Relaxed point defects in NdOsGeSi2 (I4mm)

Each is one defect in a periodic cell, named by the atoms that it adds and removes. Nearby atoms may have rearranged, and its site needn't be the most stable one. Unless it was free, the lattice is the bulk crystal's, which may come from another functional.

One Nd vacancy (Ge10Nd9Os10Si20), relaxed in r2SCAN:
49
Lattice="-8.537 4.2685 0 -6.4027 -6.4027 -5.0681 -10.6712 -6.4027 5.0681" pbc="T T T"
Os -17.09 -4.278 -3.426
Os -12.792 -4.282 -3.423
Os -8.55 -4.256 -3.422
Si -8.488 -6.402 -2.469
Si -6.4 -4.292 -2.466
Si -14.941 -4.241 -2.465
Si -12.817 -2.131 -2.473
Si -10.68 -8.554 -2.425
Si -17.066 -6.415 -2.444
Si -12.825 -6.411 -2.43
Si -10.67 -4.256 -2.42
Si -8.529 -2.122 -2.439
Si -10.659 -0.02 -2.432
Ge -19.216 -6.414 -0.784
Ge -14.94 -6.397 -0.784
Ge -10.663 -6.409 -0.757
Ge -14.936 -2.126 -0.791
Ge -10.679 -2.12 -0.783
Ge -6.401 -2.126 -0.78
Ge -15.05 -10.796 -0.741
Ge -10.556 2.269 -0.742
Nd -21.344 -8.558 -0.039
Nd -17.077 -8.563 -0.023
Nd -12.833 -8.564 -0.029
Nd -17.072 -4.274 -0.021
Nd -12.807 -4.267 -0.021
Nd -8.531 -4.259 -0.014
Nd -12.787 0.024 -0.03
Nd -8.531 0.028 -0.019
Nd -4.27 0.029 -0.022
Os -14.923 -10.651 1.645
Os -19.205 -6.394 1.628
Os -14.939 -6.398 1.63
Os -10.676 -6.402 1.639
Os -14.941 -2.14 1.62
Os -10.665 -2.145 1.628
Os -6.404 -2.138 1.637
Si -14.945 -8.522 2.64
Si -17.074 -6.409 2.635
Si -14.942 -4.267 2.634
Si -12.804 -2.139 2.622
Si -8.538 -2.136 2.638
Si -14.915 -0.012 2.622
Si -12.806 -6.401 2.665
Si -19.214 -4.262 2.659
Si -10.667 -4.277 2.665
Si -17.075 -2.147 2.657
Ge -12.705 -4.376 4.32
Ge -17.186 -4.149 4.322
